Relaxed structures: Fr2ZnF4

In Fr2ZnF4, every Fr atom was replaced by Rb or Cs. Each began in the structure of Fr2ZnF4, and the atoms and the lattice relaxed within its symmetry.

Fr2ZnF4 (I4/mmm), relaxed in SCAN+rVV10 (VASP):
{"group": "I4/mmm", "cell": {"a": 4.274, "c": 14.733}, "sites": [["F", "4c", 0, 0.5, 0], ["F", "4e", 0, 0, 0.133], ["Fr", "4e", 0, 0, 0.3505], ["Zn", "2a", 0, 0, 0]]}

Fr2ZnF4 (I4/mmm), relaxed in r2SCAN+D4+SOC (our DFT code):
{"group": "I4/mmm", "cell": {"a": 4.304, "c": 14.903}, "sites": [["F", "4c", 0, 0.5, 0], ["F", "4e", 0, 0, 0.1312], ["Fr", "4e", 0, 0, 0.3521], ["Zn", "2a", 0, 0, 0]]}

Fr2ZnF4 (I4/mmm), relaxed in HSE06 (our DFT code):
{"group": "I4/mmm", "cell": {"a": 4.351, "c": 15.149}, "sites": [["F", "4c", 0, 0.5, 0], ["F", "4e", 0, 0, 0.1295], ["Fr", "4e", 0, 0, 0.3538], ["Zn", "2a", 0, 0, 0]]}

Fr2ZnF4 (I4/mmm), relaxed in HSEsol+SOC (our DFT code):
{"group": "I4/mmm", "cell": {"a": 4.269, "c": 14.851}, "sites": [["F", "4c", 0, 0.5, 0], ["F", "4e", 0, 0, 0.1311], ["Fr", "4e", 0, 0, 0.3528], ["Zn", "2a", 0, 0, 0]]}

Rb2ZnF4 (I4/mmm), relaxed in r2SCAN+D4+SOC (our DFT code):
{"group": "I4/mmm", "cell": {"a": 4.122, "c": 13.639}, "sites": [["F", "4c", 0, 0.5, 0], ["F", "4e", 0, 0, 0.1473], ["Rb", "4e", 0, 0, 0.3538], ["Zn", "2a", 0, 0, 0]]}

Rb2ZnF4 (I4/mmm), relaxed in HSEsol+SOC (our DFT code):
{"group": "I4/mmm", "cell": {"a": 4.102, "c": 13.559}, "sites": [["F", "4c", 0, 0.5, 0], ["F", "4e", 0, 0, 0.1472], ["Rb", "4e", 0, 0, 0.3541], ["Zn", "2a", 0, 0, 0]]}

Cs2ZnF4 (I4/mmm), relaxed in SCAN+rVV10 (VASP):
{"group": "I4/mmm", "cell": {"a": 4.228, "c": 14.369}, "sites": [["Cs", "4e", 0, 0, 0.3515], ["F", "4c", 0, 0.5, 0], ["F", "4e", 0, 0, 0.1374], ["Zn", "2a", 0, 0, 0]]}

Cs2ZnF4 (I4/mmm), relaxed in r2SCAN+D4+SOC (our DFT code):
{"group": "I4/mmm", "cell": {"a": 4.255, "c": 14.449}, "sites": [["Cs", "4e", 0, 0, 0.3525], ["F", "4c", 0, 0.5, 0], ["F", "4e", 0, 0, 0.1364], ["Zn", "2a", 0, 0, 0]]}

Cs2ZnF4 (I4/mmm), relaxed in HSE06 (our DFT code):
{"group": "I4/mmm", "cell": {"a": 4.304, "c": 14.651}, "sites": [["Cs", "4e", 0, 0, 0.354], ["F", "4c", 0, 0.5, 0], ["F", "4e", 0, 0, 0.135], ["Zn", "2a", 0, 0, 0]]}

Cs2ZnF4 (I4/mmm), relaxed in HSEsol+SOC (our DFT code):
{"group": "I4/mmm", "cell": {"a": 4.223, "c": 14.389}, "sites": [["Cs", "4e", 0, 0, 0.3531], ["F", "4c", 0, 0.5, 0], ["F", "4e", 0, 0, 0.1364], ["Zn", "2a", 0, 0, 0]]}

Cs2ZnF4 (I4/mmm), held on the lattice of Fr2ZnF4, relaxed in r2SCAN (our DFT code) (doubtful: two programs disagree under PBEsol):
{"group": "I4/mmm", "cell": {"a": 4.327, "c": 14.947}, "sites": [["Cs", "4e", 0, 0, 0.3573], ["F", "4c", 0, 0.5, 0], ["F", "4e", 0, 0, 0.1314], ["Zn", "2a", 0, 0, 0]]}

Cs2ZnF4 (I4/mmm), held on the lattice of Fr2ZnF4, relaxed in PBEsol (our DFT code) (doubtful: two programs disagree under PBEsol):
{"group": "I4/mmm", "cell": {"a": 4.308, "c": 14.79}, "sites": [["Cs", "4e", 0, 0, 0.3583], ["F", "4c", 0, 0.5, 0], ["F", "4e", 0, 0, 0.133], ["Zn", "2a", 0, 0, 0]]}

Cs2ZnF4 (I4/mmm), held on the lattice of Fr2ZnF4, relaxed in r2SCAN+D4+SOC (our DFT code):
{"group": "I4/mmm", "cell": {"a": 4.302, "c": 14.883}, "sites": [["Cs", "4e", 0, 0, 0.356], ["F", "4c", 0, 0.5, 0], ["F", "4e", 0, 0, 0.1324], ["Zn", "2a", 0, 0, 0]]}

Cs2ZnF4 (I4/mmm), held on the lattice of Fr2ZnF4, relaxed in HSE06 (our DFT code):
{"group": "I4/mmm", "cell": {"a": 4.351, "c": 15.223}, "sites": [["Cs", "4e", 0, 0, 0.3598], ["F", "4c", 0, 0.5, 0], ["F", "4e", 0, 0, 0.1295], ["Zn", "2a", 0, 0, 0]]}

Cs2ZnF4 (I4/mmm), held on the lattice of Fr2ZnF4, relaxed in HSEsol+SOC (our DFT code):
{"group": "I4/mmm", "cell": {"a": 4.27, "c": 14.842}, "sites": [["Cs", "4e", 0, 0, 0.3578], ["F", "4c", 0, 0.5, 0], ["F", "4e", 0, 0, 0.1319], ["Zn", "2a", 0, 0, 0]]}
